Relaxed structures from a DFT study of Mo(CO)3 adsorbed on Mo(110) precovered with 11.4 O per nm²

They can include metastable forms and reference structures, such as a clean host or a free molecule. Learned potentials proposed many of the starting structures, and made any amorphous part.

A slab (C3Mo101O23, net moment 0.6 μB), relaxed in rev-vdW-DF2 with the first 50 atoms held:
127
Lattice="13.6343 0 0 -4.5448 12.8545 0 0 0 25" pbc="T T F"
Mo 0 0 6
Mo 2.727 0 6
Mo 5.454 0 6
Mo 8.181 0 6
Mo 10.907 0 6
Mo -0.909 2.571 6
Mo 1.818 2.571 6
Mo 4.545 2.571 6
Mo 7.272 2.571 6
Mo 9.998 2.571 6
Mo -1.818 5.142 6
Mo 0.909 5.142 6
Mo 3.636 5.142 6
Mo 6.363 5.142 6
Mo 9.089 5.142 6
Mo -2.727 7.713 6
Mo 0 7.713 6
Mo 2.727 7.713 6
Mo 5.454 7.713 6
Mo 8.181 7.713 6
Mo -3.636 10.284 6
Mo -0.909 10.284 6
Mo 1.818 10.284 6
Mo 4.545 10.284 6
Mo 7.272 10.284 6
Mo 0.909 1.286 8.226
Mo 3.636 1.286 8.226
Mo 6.363 1.286 8.226
Mo 9.089 1.286 8.226
Mo 11.816 1.286 8.226
Mo 0 3.856 8.226
Mo 2.727 3.856 8.226
Mo 5.454 3.856 8.226
Mo 8.181 3.856 8.226
Mo 10.907 3.856 8.226
Mo -0.909 6.427 8.226
Mo 1.818 6.427 8.226
Mo 4.545 6.427 8.226
Mo 7.272 6.427 8.226
Mo 9.999 6.427 8.226
Mo -1.818 8.998 8.226
Mo 0.909 8.998 8.226
Mo 3.636 8.998 8.226
Mo 6.363 8.998 8.226
Mo 9.089 8.998 8.226
Mo -2.727 11.569 8.226
Mo 0 11.569 8.226
Mo 2.727 11.569 8.226
Mo 5.454 11.569 8.226
Mo 8.181 11.569 8.226
Mo 2.722 0.049 10.431
Mo 1.819 2.618 10.444
Mo -1.793 5.129 10.438
Mo 8.223 7.625 10.448
Mo -0.008 7.756 10.434
Mo 7.315 10.214 10.445
Mo -0.918 10.331 10.434
Mo -4.49 12.819 10.435
Mo 5.45 0.001 10.485
Mo -0.858 2.549 10.485
Mo 7.282 2.529 10.466
Mo 10.034 2.485 10.451
Mo 4.548 2.586 10.475
Mo 6.372 5.106 10.464
Mo 9.121 5.057 10.454
Mo 0.893 5.173 10.478
Mo 3.634 5.162 10.464
Mo -2.682 7.691 10.45
Mo 2.717 7.715 10.484
Mo 5.468 7.675 10.453
Mo 4.567 10.243 10.476
Mo -3.591 10.261 10.453
Mo 1.817 10.282 10.481
Mo 3.658 12.809 10.468
Mo 6.425 12.778 10.478
Mo 12.016 0.957 12.639
Mo 6.511 8.812 12.641
Mo 9.209 1.089 12.716
Mo 6.472 1.262 12.73
Mo 3.691 1.426 12.652
Mo 1.022 1.523 12.703
Mo 10.964 3.444 12.67
Mo 8.27 3.658 12.723
Mo 5.542 3.849 12.734
Mo 2.763 4.032 12.697
Mo -0.086 4.092 12.704
Mo 10.108 5.997 12.684
Mo 7.397 6.229 12.707
Mo 4.638 6.41 12.736
Mo 1.814 6.608 12.676
Mo -0.92 6.687 12.666
Mo 9.254 8.561 12.667
Mo 3.743 8.984 12.736
Mo 0.896 9.173 12.67
Mo -1.816 9.26 12.665
Mo 8.334 11.127 12.665
Mo 5.606 11.406 12.744
Mo 2.85 11.55 12.719
Mo 0.002 11.723 12.67
Mo -2.733 11.833 12.67
O -2.61 7.623 13.65
O -4.501 12.844 13.642
O -1.693 5.005 13.65
O -3.546 10.221 13.668
O 1.24 3.16 13.837
O 10.612 0.189 13.876
O 7.762 0.309 13.933
O 4.954 0.452 13.866
O 9.618 2.706 13.92
O 6.831 2.879 13.935
O 4.045 3.007 13.87
O 8.706 5.276 13.921
O 5.932 5.472 13.933
O 3.11 5.666 13.89
O 2.21 8.214 13.86
O 4.149 10.604 13.924
O 1.317 10.766 13.853
O 7.784 7.867 13.976
O 5.077 8.074 13.978
O 6.902 10.402 13.994
Mo 6.548 8.812 15.519
C 5.247 9.813 16.647
C 6.307 7.259 16.742
C 8.013 9.445 16.681
O 4.492 10.392 17.302
O 8.883 9.812 17.353
O 6.179 6.368 17.464

A slab (C3Mo101O23), relaxed in rev-vdW-DF2 with the first 50 atoms held:
127
Lattice="13.6343 0 0 -4.5448 12.8545 0 0 0 25" pbc="T T F"
Mo 0 0 6
Mo 2.727 0 6
Mo 5.454 0 6
Mo 8.181 0 6
Mo 10.907 0 6
Mo -0.909 2.571 6
Mo 1.818 2.571 6
Mo 4.545 2.571 6
Mo 7.272 2.571 6
Mo 9.998 2.571 6
Mo -1.818 5.142 6
Mo 0.909 5.142 6
Mo 3.636 5.142 6
Mo 6.363 5.142 6
Mo 9.089 5.142 6
Mo -2.727 7.713 6
Mo 0 7.713 6
Mo 2.727 7.713 6
Mo 5.454 7.713 6
Mo 8.181 7.713 6
Mo -3.636 10.284 6
Mo -0.909 10.284 6
Mo 1.818 10.284 6
Mo 4.545 10.284 6
Mo 7.272 10.284 6
Mo 0.909 1.286 8.226
Mo 3.636 1.286 8.226
Mo 6.363 1.286 8.226
Mo 9.089 1.286 8.226
Mo 11.816 1.286 8.226
Mo 0 3.856 8.226
Mo 2.727 3.856 8.226
Mo 5.454 3.856 8.226
Mo 8.181 3.856 8.226
Mo 10.907 3.856 8.226
Mo -0.909 6.427 8.226
Mo 1.818 6.427 8.226
Mo 4.545 6.427 8.226
Mo 7.272 6.427 8.226
Mo 9.999 6.427 8.226
Mo -1.818 8.998 8.226
Mo 0.909 8.998 8.226
Mo 3.636 8.998 8.226
Mo 6.363 8.998 8.226
Mo 9.089 8.998 8.226
Mo -2.727 11.569 8.226
Mo 0 11.569 8.226
Mo 2.727 11.569 8.226
Mo 5.454 11.569 8.226
Mo 8.181 11.569 8.226
Mo 9.964 2.661 10.437
Mo 0.912 5.127 10.445
Mo 6.332 5.193 10.434
Mo 0.007 7.682 10.432
Mo 2.752 7.67 10.445
Mo 5.442 7.724 10.434
Mo 1.806 10.242 10.448
Mo -0.914 10.268 10.441
Mo 8.122 0.043 10.458
Mo 13.616 0.027 10.46
Mo 10.848 0.062 10.464
Mo 4.557 2.538 10.465
Mo 1.81 2.561 10.472
Mo 7.217 2.632 10.489
Mo 12.699 2.592 10.46
Mo 3.636 5.101 10.459
Mo -1.831 5.179 10.466
Mo 9.054 5.243 10.461
Mo -2.739 7.755 10.462
Mo 8.157 7.796 10.464
Mo -3.645 10.314 10.456
Mo 4.512 10.282 10.471
Mo 7.244 10.357 10.46
Mo -1.82 12.833 10.452
Mo 0.924 12.839 10.518
Mo 8.96 1.712 12.614
Mo -1.003 6.418 12.635
Mo 0.923 8.841 12.565
Mo 3.658 8.855 12.61
Mo 5.329 11.846 12.614
Mo 3.539 1.154 12.677
Mo 0.792 1.299 12.71
Mo 11.692 1.441 12.725
Mo 2.657 3.748 12.651
Mo -0.113 3.865 12.689
Mo 10.763 4.02 12.712
Mo 8.028 4.295 12.674
Mo 4.553 6.166 12.652
Mo 9.895 6.613 12.73
Mo 7.156 6.833 12.682
Mo -1.824 9.012 12.724
Mo 9.028 9.181 12.717
Mo 6.319 9.376 12.705
Mo 2.728 11.325 12.673
Mo -0.071 11.47 12.683
Mo -2.807 11.587 12.721
Mo 8.089 11.752 12.714
Mo 5.462 3.509 12.802
Mo 1.821 6.324 12.757
Mo 6.46 0.919 12.997
O 6.198 5.196 13.647
O 5.281 7.862 13.633
O 8.298 0.018 13.661
O 7.4 2.624 13.725
O 1.337 4.675 13.846
O 4.972 1.919 13.892
O 2.277 2.173 13.853
O -0.508 2.261 13.907
O 10.373 2.411 13.901
O -1.388 4.849 13.872
O 9.463 5.001 13.911
O -2.225 7.373 13.884
O 8.566 7.557 13.917
O -0.269 9.78 13.948
O -3.149 9.949 13.915
O 7.678 10.124 13.921
O -1.356 12.392 13.907
O -4.106 12.545 13.925
O 6.695 12.66 13.87
O 1.371 12.044 14.079
C 2.163 8.047 14.813
Mo 1.79 9.932 14.808
O 2.419 6.858 14.889
C 3.663 10.184 15.462
O 4.728 10.305 15.898
C 1.19 9.912 16.794
O 0.895 9.795 17.894

A slab (C3Mo101O23), relaxed in rev-vdW-DF2 with the first 50 atoms held:
127
Lattice="13.6343 0 0 -4.5448 12.8545 0 0 0 25" pbc="T T F"
Mo 0 0 6
Mo 2.727 0 6
Mo 5.454 0 6
Mo 8.181 0 6
Mo 10.907 0 6
Mo -0.909 2.571 6
Mo 1.818 2.571 6
Mo 4.545 2.571 6
Mo 7.272 2.571 6
Mo 9.998 2.571 6
Mo -1.818 5.142 6
Mo 0.909 5.142 6
Mo 3.636 5.142 6
Mo 6.363 5.142 6
Mo 9.089 5.142 6
Mo -2.727 7.713 6
Mo 0 7.713 6
Mo 2.727 7.713 6
Mo 5.454 7.713 6
Mo 8.181 7.713 6
Mo -3.636 10.284 6
Mo -0.909 10.284 6
Mo 1.818 10.284 6
Mo 4.545 10.284 6
Mo 7.272 10.284 6
Mo 0.909 1.286 8.226
Mo 3.636 1.286 8.226
Mo 6.363 1.286 8.226
Mo 9.089 1.286 8.226
Mo 11.816 1.286 8.226
Mo 0 3.856 8.226
Mo 2.727 3.856 8.226
Mo 5.454 3.856 8.226
Mo 8.181 3.856 8.226
Mo 10.907 3.856 8.226
Mo -0.909 6.427 8.226
Mo 1.818 6.427 8.226
Mo 4.545 6.427 8.226
Mo 7.272 6.427 8.226
Mo 9.999 6.427 8.226
Mo -1.818 8.998 8.226
Mo 0.909 8.998 8.226
Mo 3.636 8.998 8.226
Mo 6.363 8.998 8.226
Mo 9.089 8.998 8.226
Mo -2.727 11.569 8.226
Mo 0 11.569 8.226
Mo 2.727 11.569 8.226
Mo 5.454 11.569 8.226
Mo 8.181 11.569 8.226
Mo 8.19 0.024 10.432
Mo 0.936 5.124 10.439
Mo 3.649 5.166 10.438
Mo 0.014 7.681 10.445
Mo 2.734 7.744 10.428
Mo 10.918 7.655 10.448
Mo -0.873 10.253 10.438
Mo 4.561 10.305 10.415
Mo -4.514 12.775 10.45
Mo 5.464 0.009 10.492
Mo -0.866 2.517 10.459
Mo 1.875 2.536 10.481
Mo 4.54 2.575 10.514
Mo 7.271 2.595 10.457
Mo 10.021 2.566 10.458
Mo -1.779 5.092 10.47
Mo 9.102 5.127 10.461
Mo 6.367 5.153 10.458
Mo 5.462 7.712 10.46
Mo 8.182 7.688 10.461
Mo -3.594 10.217 10.469
Mo 1.807 10.301 10.45
Mo 7.289 10.251 10.46
Mo -1.764 12.811 10.518
Mo 6.381 12.835 10.463
Mo 3.669 9.114 12.539
Mo 2.824 4.037 12.649
Mo -0.839 6.204 12.639
Mo 0.889 8.959 12.603
Mo 5.562 11.588 12.64
Mo 0.941 0.923 12.662
Mo 11.918 1.18 12.717
Mo 9.18 1.284 12.691
Mo 6.453 1.373 12.667
Mo 0.129 3.603 12.662
Mo 11.015 3.729 12.718
Mo 8.262 3.838 12.714
Mo 5.505 3.978 12.722
Mo 10.06 6.284 12.707
Mo 1.832 6.448 12.687
Mo 7.323 6.416 12.716
Mo 4.51 6.553 12.697
Mo -1.779 8.688 12.669
Mo 9.158 8.87 12.72
Mo 6.391 9.012 12.72
Mo -2.525 11.273 12.708
Mo 8.294 11.414 12.715
Mo 2.864 11.616 12.691
Mo 0.186 11.699 12.796
Mo 3.487 1.497 13.064
O 1.711 2.58 13.66
O -0.796 10.152 13.683
O 0.584 5.275 13.802
O 2.323 0.072 13.898
O 13.186 0.184 13.918
O 10.466 0.297 13.872
O 7.778 0.396 13.851
O 4.986 0.5 13.856
O 12.36 2.79 13.9
O 9.578 2.891 13.902
O 6.806 3.001 13.888
O 11.431 5.376 13.878
O 8.628 5.462 13.911
O 5.827 5.628 13.893
O 10.507 7.912 13.904
O 7.706 8.067 13.901
O 9.63 10.496 13.893
O 6.783 10.642 13.895
O 4.092 3.186 13.964
O 4.835 8.196 13.98
C 2.122 9.847 14.189
O 1.753 11.064 14.485
Mo 2.884 8.128 14.825
C 1.089 7.584 15.597
O 0.086 7.301 16.089
C 3.117 9.055 16.618
O 3.195 9.666 17.589

A slab (C3Mo101O23), relaxed in rev-vdW-DF2 with the first 50 atoms held:
127
Lattice="13.6343 0 0 -4.5448 12.8545 0 0 0 25" pbc="T T F"
Mo 0 0 6
Mo 2.727 0 6
Mo 5.454 0 6
Mo 8.181 0 6
Mo 10.907 0 6
Mo -0.909 2.571 6
Mo 1.818 2.571 6
Mo 4.545 2.571 6
Mo 7.272 2.571 6
Mo 9.998 2.571 6
Mo -1.818 5.142 6
Mo 0.909 5.142 6
Mo 3.636 5.142 6
Mo 6.363 5.142 6
Mo 9.089 5.142 6
Mo -2.727 7.713 6
Mo 0 7.713 6
Mo 2.727 7.713 6
Mo 5.454 7.713 6
Mo 8.181 7.713 6
Mo -3.636 10.284 6
Mo -0.909 10.284 6
Mo 1.818 10.284 6
Mo 4.545 10.284 6
Mo 7.272 10.284 6
Mo 0.909 1.286 8.226
Mo 3.636 1.286 8.226
Mo 6.363 1.286 8.226
Mo 9.089 1.286 8.226
Mo 11.816 1.286 8.226
Mo 0 3.856 8.226
Mo 2.727 3.856 8.226
Mo 5.454 3.856 8.226
Mo 8.181 3.856 8.226
Mo 10.907 3.856 8.226
Mo -0.909 6.427 8.226
Mo 1.818 6.427 8.226
Mo 4.545 6.427 8.226
Mo 7.272 6.427 8.226
Mo 9.999 6.427 8.226
Mo -1.818 8.998 8.226
Mo 0.909 8.998 8.226
Mo 3.636 8.998 8.226
Mo 6.363 8.998 8.226
Mo 9.089 8.998 8.226
Mo -2.727 11.569 8.226
Mo 0 11.569 8.226
Mo 2.727 11.569 8.226
Mo 5.454 11.569 8.226
Mo 8.181 11.569 8.226
Mo 8.184 0.008 10.444
Mo 7.285 2.587 10.445
Mo 3.647 5.173 10.445
Mo 2.737 7.736 10.441
Mo 5.461 7.731 10.439
Mo 10.916 7.654 10.445
Mo -0.896 10.254 10.422
Mo 4.543 10.306 10.433
Mo 5.47 0.007 10.477
Mo -0.852 2.511 10.472
Mo 1.884 2.529 10.466
Mo 4.554 2.579 10.47
Mo 10.034 2.558 10.457
Mo -1.771 5.09 10.463
Mo 0.958 5.104 10.467
Mo 6.37 5.15 10.466
Mo 9.105 5.12 10.457
Mo 0.024 7.704 10.462
Mo 8.178 7.687 10.459
Mo -3.608 10.213 10.462
Mo 1.789 10.303 10.467
Mo 7.286 10.252 10.463
Mo -4.508 12.78 10.461
Mo -1.757 12.817 10.505
Mo 6.38 12.83 10.469
Mo -0.87 6.197 12.619
Mo 0.878 8.999 12.605
Mo 3.629 9.088 12.56
Mo 5.553 11.579 12.636
Mo 0.992 0.931 12.656
Mo 11.947 1.182 12.727
Mo 9.187 1.279 12.695
Mo 6.466 1.395 12.663
Mo 0.221 3.58 12.691
Mo 11.035 3.717 12.712
Mo 8.297 3.83 12.707
Mo 5.543 3.958 12.659
Mo 2.976 4.064 12.711
Mo 10.049 6.274 12.705
Mo 7.334 6.42 12.72
Mo 1.765 6.473 12.686
Mo 4.586 6.511 12.682
Mo -1.794 8.672 12.681
Mo 9.139 8.848 12.711
Mo 6.361 8.987 12.729
Mo -2.587 11.201 12.697
Mo 8.285 11.422 12.724
Mo 2.794 11.607 12.738
Mo 3.543 1.542 12.845
Mo 0.092 11.752 12.772
O 1.892 2.58 13.693
O -0.701 10.139 13.665
O 2.428 0.006 13.777
O 4.992 0.546 13.807
O 0.48 5.314 13.796
O 13.229 0.184 13.919
O 10.48 0.292 13.865
O 7.777 0.399 13.853
O 12.399 2.801 13.889
O 9.599 2.889 13.905
O 6.784 3.004 13.881
O 11.413 5.359 13.87
O 5.876 5.548 13.878
O 8.63 5.454 13.917
O 10.49 7.906 13.909
O 7.685 8.054 13.914
O 9.596 10.472 13.906
O 6.778 10.631 13.882
O 3.144 5.724 14.031
O 4.83 8.164 13.962
Mo 2.782 7.933 14.776
C 2.407 9.82 14.762
O 2.152 11.009 14.864
C 0.91 7.712 15.464
O -0.146 7.635 15.926
C 3.383 7.988 16.757
O 3.688 8.121 17.852

A slab (Mo100O20), relaxed in rev-vdW-DF2 with the first 50 atoms held:
120
Lattice="13.6343 0 0 -4.5448 12.8545 0 0 0 25" pbc="T T F"
Mo 0 0 6
Mo 2.727 0 6
Mo 5.454 0 6
Mo 8.181 0 6
Mo 10.907 0 6
Mo -0.909 2.571 6
Mo 1.818 2.571 6
Mo 4.545 2.571 6
Mo 7.272 2.571 6
Mo 9.998 2.571 6
Mo -1.818 5.142 6
Mo 0.909 5.142 6
Mo 3.636 5.142 6
Mo 6.363 5.142 6
Mo 9.089 5.142 6
Mo -2.727 7.713 6
Mo 0 7.713 6
Mo 2.727 7.713 6
Mo 5.454 7.713 6
Mo 8.181 7.713 6
Mo -3.636 10.284 6
Mo -0.909 10.284 6
Mo 1.818 10.284 6
Mo 4.545 10.284 6
Mo 7.272 10.284 6
Mo 0.909 1.286 8.226
Mo 3.636 1.286 8.226
Mo 6.363 1.286 8.226
Mo 9.089 1.286 8.226
Mo 11.816 1.286 8.226
Mo 0 3.856 8.226
Mo 2.727 3.856 8.226
Mo 5.454 3.856 8.226
Mo 8.181 3.856 8.226
Mo 10.907 3.856 8.226
Mo -0.909 6.427 8.226
Mo 1.818 6.427 8.226
Mo 4.545 6.427 8.226
Mo 7.272 6.427 8.226
Mo 9.999 6.427 8.226
Mo -1.818 8.998 8.226
Mo 0.909 8.998 8.226
Mo 3.636 8.998 8.226
Mo 6.363 8.998 8.226
Mo 9.089 8.998 8.226
Mo -2.727 11.569 8.226
Mo 0 11.569 8.226
Mo 2.727 11.569 8.226
Mo 5.454 11.569 8.226
Mo 8.181 11.569 8.226
Mo 3.66 5.175 10.44
Mo 2.739 7.734 10.441
Mo 5.464 7.721 10.45
Mo 10.917 7.661 10.449
Mo -0.888 10.258 10.424
Mo 1.799 10.294 10.429
Mo 5.464 0.012 10.456
Mo -0.85 2.524 10.476
Mo 1.881 2.53 10.455
Mo 4.558 2.574 10.471
Mo 7.282 2.583 10.45
Mo 10.024 2.553 10.467
Mo -1.772 5.091 10.468
Mo 0.964 5.123 10.49
Mo 6.374 5.148 10.47
Mo 9.107 5.118 10.463
Mo 0.017 7.706 10.452
Mo 8.18 7.688 10.463
Mo -3.601 10.218 10.466
Mo 4.546 10.279 10.455
Mo 7.289 10.251 10.462
Mo -4.513 12.786 10.457
Mo -1.767 12.824 10.507
Mo 6.378 12.828 10.465
Mo 3.642 12.852 10.45
Mo -0.866 6.213 12.631
Mo 0.901 9.018 12.579
Mo 3.596 9.083 12.578
Mo 2.826 11.639 12.626
Mo 5.568 11.592 12.647
Mo 0.966 0.927 12.657
Mo 11.937 1.191 12.727
Mo 9.184 1.284 12.708
Mo 6.446 1.385 12.674
Mo 0.21 3.595 12.704
Mo 11.029 3.724 12.72
Mo 8.287 3.831 12.721
Mo 5.548 3.949 12.651
Mo 2.959 4.026 12.668
Mo 10.048 6.276 12.706
Mo 7.334 6.425 12.723
Mo 1.779 6.489 12.688
Mo 4.555 6.538 12.709
Mo -1.793 8.675 12.707
Mo 9.15 8.861 12.709
Mo 6.37 9.011 12.72
Mo -2.555 11.228 12.711
Mo 8.293 11.424 12.72
Mo 0.181 11.693 12.707
Mo 3.53 1.482 12.876
O 1.905 2.567 13.665
O -0.682 10.123 13.661
O 2.356 0.027 13.82
O 7.739 0.31 13.85
O 4.98 0.474 13.8
O 0.488 5.356 13.809
O 13.209 0.194 13.923
O 10.479 0.309 13.879
O 12.392 2.81 13.898
O 9.589 2.896 13.919
O 6.779 2.996 13.889
O 11.415 5.368 13.877
O 8.629 5.458 13.922
O 3.14 5.596 13.888
O 5.864 5.551 13.866
O 10.495 7.908 13.916
O 7.691 8.06 13.903
O 4.84 8.227 13.862
O 9.611 10.483 13.898
O 6.789 10.643 13.89
